Relaxed crystal structures

YCr2Si2 (I4/mmm), relaxed in PBE:
{"group": "I4/mmm", "cell": {"a": 3.917, "c": 10.651}, "sites": [["Y", "2a", 0, 0, 0], ["Cr", "4d", 0, 0.5, 0.25], ["Si", "4e", 0, 0, 0.3855]]}

Cr2CuAu (P4/mmm), relaxed in PBE:
{"group": "P4/mmm", "cell": {"a": 3.756, "c": 4.061}, "sites": [["Au", "1a", 0, 0, 0], ["Cu", "1c", 0.5, 0.5, 0], ["Cr", "2e", 0, 0.5, 0.5]]}

Cr4PtCuAu2 (P4/mmm), relaxed in PBE:
{"group": "P4/mmm", "cell": {"a": 5.456, "c": 3.968}, "sites": [["Pt", "1a", 0, 0, 0], ["Cu", "1c", 0.5, 0.5, 0], ["Au", "2f", 0, 0.5, 0], ["Cr", "4k", 0.254, 0.254, 0.5]]}
